Relaxed structures from a DFT study of the reaction GeH3* + H* → GeH2* + H2(g) (elimination from an adsorbed fragment; the group's H leaves with the other site's H, and its Ge atom bonds to that site) at two neighbouring rebonded atoms at a step's foot (Si-GeH3 and Si-H) on otherwise H-covered Si(001)-2×1 with rebonded SB steps

They can include metastable forms and reference structures, such as a clean host or a free molecule. Learned potentials proposed many of the starting structures, and made any amorphous part.

A slab (GeH94Si204), relaxed in r2SCAN+rVV10 with the first 128 atoms held:
299
Lattice="15.3748 0 0 0 30.7495 0 0 0 25" pbc="T T F"
H 1.922 0.789 6
H 5.766 0.789 6
H 9.609 0.789 6
H 13.453 0.789 6
H 1.922 3.055 6
H 5.766 3.055 6
H 9.609 3.055 6
H 13.453 3.055 6
H 1.922 4.633 6
H 5.766 4.633 6
H 9.609 4.633 6
H 13.453 4.633 6
H 1.922 6.899 6
H 5.766 6.899 6
H 9.609 6.899 6
H 13.453 6.899 6
H 1.922 8.476 6
H 5.766 8.476 6
H 9.609 8.476 6
H 13.453 8.476 6
H 1.922 10.742 6
H 5.766 10.742 6
H 9.609 10.742 6
H 13.453 10.742 6
H 1.922 12.32 6
H 5.766 12.32 6
H 9.609 12.32 6
H 13.453 12.32 6
H 1.922 14.586 6
H 5.766 14.586 6
H 9.609 14.586 6
H 13.453 14.586 6
H 1.922 16.164 6
H 5.766 16.164 6
H 9.609 16.164 6
H 13.453 16.164 6
H 1.922 18.43 6
H 5.766 18.43 6
H 9.609 18.43 6
H 13.453 18.43 6
H 1.922 20.007 6
H 5.766 20.007 6
H 9.609 20.007 6
H 13.453 20.007 6
H 1.922 22.273 6
H 5.766 22.273 6
H 9.609 22.273 6
H 13.453 22.273 6
H 1.922 23.851 6
H 5.766 23.851 6
H 9.609 23.851 6
H 13.453 23.851 6
H 1.922 26.117 6
H 5.766 26.117 6
H 9.609 26.117 6
H 13.453 26.117 6
H 1.922 27.695 6
H 5.766 27.695 6
H 9.609 27.695 6
H 13.453 27.695 6
H 1.922 29.961 6
H 5.766 29.961 6
H 9.609 29.961 6
H 13.453 29.961 6
Si 1.922 1.922 6.968
Si 5.766 1.922 6.968
Si 9.609 1.922 6.968
Si 13.453 1.922 6.968
Si 1.922 5.766 6.968
Si 5.766 5.766 6.968
Si 9.609 5.766 6.968
Si 13.453 5.766 6.968
Si 1.922 9.609 6.968
Si 5.766 9.609 6.968
Si 9.609 9.609 6.968
Si 13.453 9.609 6.968
Si 1.922 13.453 6.968
Si 5.766 13.453 6.968
Si 9.609 13.453 6.968
Si 13.453 13.453 6.968
Si 1.922 17.297 6.968
Si 5.766 17.297 6.968
Si 9.609 17.297 6.968
Si 13.453 17.297 6.968
Si 1.922 21.14 6.968
Si 5.766 21.14 6.968
Si 9.609 21.14 6.968
Si 13.453 21.14 6.968
Si 1.922 24.984 6.968
Si 5.766 24.984 6.968
Si 9.609 24.984 6.968
Si 13.453 24.984 6.968
Si 1.922 28.828 6.968
Si 5.766 28.828 6.968
Si 9.609 28.828 6.968
Si 13.453 28.828 6.968
Si 0 1.922 8.327
Si 3.844 1.922 8.327
Si 7.687 1.922 8.327
Si 11.531 1.922 8.327
Si 0 5.766 8.327
Si 3.844 5.766 8.327
Si 7.687 5.766 8.327
Si 11.531 5.766 8.327
Si 0 9.609 8.327
Si 3.844 9.609 8.327
Si 7.687 9.609 8.327
Si 11.531 9.609 8.327
Si 0 13.453 8.327
Si 3.844 13.453 8.327
Si 7.687 13.453 8.327
Si 11.531 13.453 8.327
Si 0 17.297 8.327
Si 3.844 17.297 8.327
Si 7.687 17.297 8.327
Si 11.531 17.297 8.327
Si 0 21.14 8.327
Si 3.844 21.14 8.327
Si 7.687 21.14 8.327
Si 11.531 21.14 8.327
Si 0 24.984 8.327
Si 3.844 24.984 8.327
Si 7.687 24.984 8.327
Si 11.531 24.984 8.327
Si 0 28.828 8.327
Si 3.844 28.828 8.327
Si 7.687 28.828 8.327
Si 11.531 28.828 8.327
Si 0 3.844 9.63
Si 3.844 3.844 9.63
Si 7.688 3.844 9.63
Si 11.531 3.844 9.63
Si 3.862 11.527 9.614
Si 7.668 11.526 9.616
Si 11.552 11.527 9.615
Si 15.355 11.527 9.615
Si 3.863 26.91 9.616
Si 7.668 26.911 9.616
Si 11.551 26.911 9.616
Si 15.355 26.911 9.616
Si 3.868 15.38 9.668
Si 7.663 15.38 9.669
Si 11.557 15.38 9.668
Si 15.35 15.38 9.669
Si 3.876 19.218 9.711
Si 7.654 19.218 9.711
Si 11.564 19.218 9.711
Si 15.342 19.218 9.711
Si 3.869 23.056 9.669
Si 7.662 23.056 9.669
Si 11.556 23.056 9.669
Si 15.35 23.056 9.669
Si 3.846 7.718 9.795
Si 7.686 7.718 9.794
Si 11.533 7.718 9.795
Si 15.373 7.718 9.794
Si 3.846 30.719 9.794
Si 7.685 30.719 9.794
Si 11.533 30.719 9.794
Si 15.373 30.719 9.795
Si 1.922 3.844 10.944
Si 5.766 3.844 10.945
Si 9.609 3.844 10.945
Si 13.453 3.844 10.944
Si 1.922 11.497 10.869
Si 9.61 11.497 10.868
Si 1.922 26.94 10.869
Si 9.609 26.94 10.869
Si 5.764 11.58 10.956
Si 13.453 11.58 10.957
Si 1.922 15.38 10.953
Si 9.61 15.381 10.952
Si 1.922 19.218 11.006
Si 9.609 19.218 11.006
Si 1.922 23.056 10.953
Si 9.609 23.056 10.953
Si 5.766 26.857 10.958
Si 13.453 26.857 10.958
Si 5.765 15.428 11.072
Si 13.453 15.427 11.073
Si 5.765 23.009 11.073
Si 13.453 23.009 11.073
Si 1.922 7.757 11.234
Si 5.766 7.777 11.245
Si 9.608 7.757 11.235
Si 13.453 7.777 11.245
Si 5.765 19.218 11.174
Si 13.453 19.218 11.174
Si 1.922 30.679 11.234
Si 5.765 30.659 11.245
Si 9.609 30.679 11.234
Si 13.453 30.659 11.245
Si 1.922 13.393 12.162
Si 9.613 13.393 12.159
Si 1.922 25.043 12.161
Si 9.609 25.043 12.161
Si 5.763 13.47 12.336
Si 13.453 13.47 12.339
Si 1.922 17.269 12.304
Si 9.609 17.269 12.304
Si 1.922 21.167 12.304
Si 9.609 21.168 12.304
Si 5.766 24.966 12.338
Si 13.453 24.966 12.338
Si 1.922 2.01 12.429
Si 5.765 2.003 12.426
Si 9.609 2.01 12.428
Si 13.453 2.003 12.426
Si 1.922 5.678 12.428
Si 5.766 5.684 12.428
Si 9.609 5.678 12.43
Si 13.453 5.684 12.426
Si 1.922 9.848 12.524
Si 9.608 9.85 12.524
Si 1.922 28.588 12.525
Si 9.609 28.588 12.525
Si 5.767 9.88 12.556
Si 13.453 9.879 12.558
Si 5.765 17.272 12.556
Si 13.453 17.272 12.556
Si 5.765 21.164 12.556
Si 13.453 21.164 12.556
Si 5.766 28.557 12.559
Si 13.453 28.557 12.559
Si -0.001 2.638 13.641
Si 3.845 2.638 13.642
Si 7.686 2.637 13.641
Si 11.533 2.638 13.642
Si 3.845 5.049 13.642
Si 7.686 5.048 13.643
Si 11.533 5.049 13.642
Si 15.373 5.049 13.641
Si 0.063 13.133 13.567
Si 3.781 13.132 13.569
Si 7.75 13.135 13.559
Si 11.469 13.132 13.569
Si 0.062 25.303 13.567
Si 3.781 25.303 13.567
Si 7.75 25.303 13.567
Si 11.469 25.303 13.567
Si 0.024 10.634 13.736
Si 3.821 10.632 13.736
Si 7.711 10.634 13.742
Si 11.508 10.632 13.736
Si 0.024 27.802 13.736
Si 3.82 27.802 13.736
Si 7.711 27.802 13.736
Si 11.507 27.802 13.736
Si 0.116 17.18 13.804
Si 3.728 17.18 13.804
Si 7.803 17.18 13.804
Si 11.415 17.18 13.804
Si 0.116 21.256 13.804
Si 3.728 21.256 13.804
Si 7.803 21.256 13.804
Si 11.415 21.256 13.804
Si 0.712 15.067 14.901
Si 3.132 15.067 14.901
Si 8.398 15.065 14.899
Si 10.819 15.066 14.901
Si 0.712 23.369 14.9
Si 3.132 23.369 14.9
Si 8.399 23.369 14.9
Si 10.819 23.369 14.9
H -0.001 2.112 15.039
H 3.845 2.112 15.039
H 7.686 2.11 15.039
H 11.532 2.112 15.039
H -0.001 5.575 15.039
H 3.844 5.576 15.04
H 7.686 5.57 15.043
H 11.532 5.575 15.04
Si 0.715 19.218 14.98
Si 3.129 19.218 14.98
Si 8.402 19.218 14.98
Si 10.816 19.218 14.98
H 0.039 10.142 15.145
H 3.801 10.139 15.145
H 11.498 10.139 15.144
H 0.039 28.293 15.146
H 3.804 28.293 15.146
H 7.727 28.293 15.146
H 11.492 28.293 15.146
H 7.729 8.337 16.035
Ge 7.72 9.864 15.986
H 0.227 15.067 16.314
H 3.617 15.067 16.314
H 7.912 15.063 16.312
H 11.302 15.067 16.314
H 0.227 23.369 16.313
H 3.617 23.369 16.313
H 7.914 23.369 16.313
H 11.304 23.369 16.313
H 0.221 19.218 16.39
H 3.623 19.218 16.39
H 7.908 19.218 16.39
H 11.31 19.218 16.39
H 6.479 10.364 16.722
H 8.953 10.379 16.725

A slab (GeH92Si204), relaxed in r2SCAN+rVV10 with the first 128 atoms held:
297
Lattice="15.3748 0 0 0 30.7495 0 0 0 25" pbc="T T F"
H 1.922 0.789 6
H 5.766 0.789 6
H 9.609 0.789 6
H 13.453 0.789 6
H 1.922 3.055 6
H 5.766 3.055 6
H 9.609 3.055 6
H 13.453 3.055 6
H 1.922 4.633 6
H 5.766 4.633 6
H 9.609 4.633 6
H 13.453 4.633 6
H 1.922 6.899 6
H 5.766 6.899 6
H 9.609 6.899 6
H 13.453 6.899 6
H 1.922 8.476 6
H 5.766 8.476 6
H 9.609 8.476 6
H 13.453 8.476 6
H 1.922 10.742 6
H 5.766 10.742 6
H 9.609 10.742 6
H 13.453 10.742 6
H 1.922 12.32 6
H 5.766 12.32 6
H 9.609 12.32 6
H 13.453 12.32 6
H 1.922 14.586 6
H 5.766 14.586 6
H 9.609 14.586 6
H 13.453 14.586 6
H 1.922 16.164 6
H 5.766 16.164 6
H 9.609 16.164 6
H 13.453 16.164 6
H 1.922 18.43 6
H 5.766 18.43 6
H 9.609 18.43 6
H 13.453 18.43 6
H 1.922 20.007 6
H 5.766 20.007 6
H 9.609 20.007 6
H 13.453 20.007 6
H 1.922 22.273 6
H 5.766 22.273 6
H 9.609 22.273 6
H 13.453 22.273 6
H 1.922 23.851 6
H 5.766 23.851 6
H 9.609 23.851 6
H 13.453 23.851 6
H 1.922 26.117 6
H 5.766 26.117 6
H 9.609 26.117 6
H 13.453 26.117 6
H 1.922 27.695 6
H 5.766 27.695 6
H 9.609 27.695 6
H 13.453 27.695 6
H 1.922 29.961 6
H 5.766 29.961 6
H 9.609 29.961 6
H 13.453 29.961 6
Si 1.922 1.922 6.968
Si 5.766 1.922 6.968
Si 9.609 1.922 6.968
Si 13.453 1.922 6.968
Si 1.922 5.766 6.968
Si 5.766 5.766 6.968
Si 9.609 5.766 6.968
Si 13.453 5.766 6.968
Si 1.922 9.609 6.968
Si 5.766 9.609 6.968
Si 9.609 9.609 6.968
Si 13.453 9.609 6.968
Si 1.922 13.453 6.968
Si 5.766 13.453 6.968
Si 9.609 13.453 6.968
Si 13.453 13.453 6.968
Si 1.922 17.297 6.968
Si 5.766 17.297 6.968
Si 9.609 17.297 6.968
Si 13.453 17.297 6.968
Si 1.922 21.14 6.968
Si 5.766 21.14 6.968
Si 9.609 21.14 6.968
Si 13.453 21.14 6.968
Si 1.922 24.984 6.968
Si 5.766 24.984 6.968
Si 9.609 24.984 6.968
Si 13.453 24.984 6.968
Si 1.922 28.828 6.968
Si 5.766 28.828 6.968
Si 9.609 28.828 6.968
Si 13.453 28.828 6.968
Si 0 1.922 8.327
Si 3.844 1.922 8.327
Si 7.687 1.922 8.327
Si 11.531 1.922 8.327
Si 0 5.766 8.327
Si 3.844 5.766 8.327
Si 7.687 5.766 8.327
Si 11.531 5.766 8.327
Si 0 9.609 8.327
Si 3.844 9.609 8.327
Si 7.687 9.609 8.327
Si 11.531 9.609 8.327
Si 0 13.453 8.327
Si 3.844 13.453 8.327
Si 7.687 13.453 8.327
Si 11.531 13.453 8.327
Si 0 17.297 8.327
Si 3.844 17.297 8.327
Si 7.687 17.297 8.327
Si 11.531 17.297 8.327
Si 0 21.14 8.327
Si 3.844 21.14 8.327
Si 7.687 21.14 8.327
Si 11.531 21.14 8.327
Si 0 24.984 8.327
Si 3.844 24.984 8.327
Si 7.687 24.984 8.327
Si 11.531 24.984 8.327
Si 0 28.828 8.327
Si 3.844 28.828 8.327
Si 7.687 28.828 8.327
Si 11.531 28.828 8.327
Si 0.001 3.844 9.63
Si 3.843 3.844 9.63
Si 7.689 3.844 9.63
Si 11.53 3.844 9.63
Si 3.878 11.518 9.639
Si 7.631 11.534 9.592
Si 11.587 11.534 9.592
Si 15.341 11.518 9.639
Si 3.863 26.91 9.616
Si 7.668 26.911 9.616
Si 11.551 26.911 9.616
Si 15.355 26.91 9.616
Si 3.869 15.378 9.672
Si 7.659 15.382 9.666
Si 11.56 15.382 9.666
Si 15.35 15.378 9.672
Si 3.876 19.218 9.71
Si 7.655 19.219 9.711
Si 11.564 19.219 9.711
Si 15.342 19.218 9.711
Si 3.868 23.056 9.669
Si 7.662 23.057 9.669
Si 11.556 23.057 9.669
Si 15.35 23.056 9.669
Si 3.851 7.724 9.806
Si 7.672 7.711 9.782
Si 11.546 7.711 9.782
Si 15.367 7.724 9.806
Si 3.846 30.719 9.795
Si 7.686 30.719 9.795
Si 11.533 30.719 9.794
Si 15.372 30.719 9.795
Si 9.609 11.583 10.739
Si 1.922 3.843 10.945
Si 5.766 3.841 10.943
Si 9.609 3.85 10.947
Si 13.453 3.841 10.944
Si 1.922 11.491 10.876
Si 9.609 15.41 10.939
Si 1.922 26.939 10.869
Si 9.609 26.942 10.869
Si 5.786 11.546 11.016
Si 13.432 11.546 11.016
Si 1.922 15.374 10.958
Si 1.922 19.216 11.007
Si 9.609 19.228 11.006
Si 1.922 23.055 10.953
Si 9.609 23.06 10.953
Si 5.766 26.856 10.958
Si 13.453 26.856 10.958
Si 5.767 15.416 11.078
Si 13.451 15.416 11.078
Si 5.766 23.008 11.073
Si 13.453 23.007 11.073
Si 9.609 7.742 11.172
Si 1.922 7.759 11.24
Si 5.765 19.215 11.173
Si 13.453 19.216 11.173
Si 1.922 30.678 11.234
Si 5.766 30.659 11.245
Si 9.61 30.681 11.234
Si 13.452 30.659 11.246
Si 5.777 7.782 11.272
Si 13.442 7.782 11.272
Si 9.609 13.418 12.118
Si 1.922 13.386 12.172
Si 1.922 25.042 12.161
Si 9.61 25.046 12.161
Si 9.609 9.892 12.267
Si 1.922 17.266 12.305
Si 9.609 17.282 12.304
Si 1.922 21.166 12.304
Si 9.609 21.174 12.305
Si 5.766 24.966 12.338
Si 13.453 24.965 12.338
Si 1.922 2.008 12.429
Si 5.767 2.003 12.427
Si 9.61 2.013 12.428
Si 13.452 2.003 12.428
Si 1.922 5.677 12.43
Si 5.766 5.679 12.427
Si 9.609 5.691 12.428
Si 13.453 5.678 12.428
Si 5.771 13.46 12.356
Si 13.447 13.46 12.356
Si 1.922 9.848 12.536
Si 1.922 28.587 12.525
Si 9.609 28.59 12.526
Si 5.765 17.268 12.555
Si 13.454 17.268 12.555
Si 5.765 21.162 12.556
Si 13.453 21.162 12.555
Si 5.765 28.557 12.559
Si 13.453 28.556 12.559
Si 5.825 9.857 12.673
Si 13.394 9.857 12.672
Si 7.78 13.133 13.549
Si 11.439 13.133 13.549
Si -0.001 2.636 13.642
Si 3.845 2.636 13.642
Si 7.688 2.641 13.642
Si 11.531 2.642 13.641
Si -0.002 5.046 13.643
Si 3.845 5.047 13.643
Si 7.688 5.053 13.642
Si 11.53 5.053 13.642
Si 0.061 13.129 13.581
Si 3.783 13.128 13.582
Si 0.063 25.302 13.567
Si 3.781 25.302 13.567
Si 7.75 25.303 13.567
Si 11.469 25.303 13.567
Si 7.901 10.64 13.742
Si 11.317 10.639 13.742
Si 0.024 27.801 13.736
Si 3.82 27.801 13.736
Si 7.711 27.802 13.737
Si 11.508 27.802 13.736
Si 0.022 10.628 13.769
Si 3.823 10.627 13.77
Si 0.116 17.179 13.805
Si 3.728 17.179 13.804
Si 7.802 17.181 13.802
Si 11.417 17.18 13.802
Si 0.116 21.255 13.804
Si 3.728 21.255 13.803
Si 7.803 21.256 13.804
Si 11.416 21.256 13.804
Si 0.712 15.068 14.906
Si 3.133 15.068 14.906
Si 8.403 15.065 14.89
Si 10.816 15.065 14.89
Si 0.712 23.368 14.9
Si 3.133 23.369 14.901
Si 8.399 23.37 14.901
Si 10.82 23.37 14.901
H 0 2.11 15.04
H 3.845 2.11 15.039
H 7.689 2.116 15.04
H 11.529 2.116 15.039
H -0.001 5.573 15.041
H 3.845 5.574 15.041
H 7.688 5.579 15.04
H 11.531 5.579 15.04
Si 0.714 19.217 14.981
Si 3.129 19.217 14.98
Si 8.402 19.217 14.98
Si 10.817 19.217 14.98
H 0.039 28.292 15.146
H 3.804 28.293 15.145
H 7.726 28.294 15.146
H 11.493 28.293 15.146
H 0.088 10.155 15.184
H 3.756 10.154 15.185
Ge 9.609 9.979 15.395
H 9.609 8.446 15.521
H 0.228 15.074 16.319
H 3.617 15.073 16.319
H 7.908 15.052 16.3
H 11.31 15.051 16.299
H 0.228 23.368 16.313
H 3.616 23.368 16.314
H 7.915 23.371 16.314
H 11.304 23.371 16.314
H 0.222 19.218 16.391
H 3.621 19.217 16.39
H 7.91 19.22 16.391
H 11.309 19.22 16.391
H 9.61 10.572 16.814
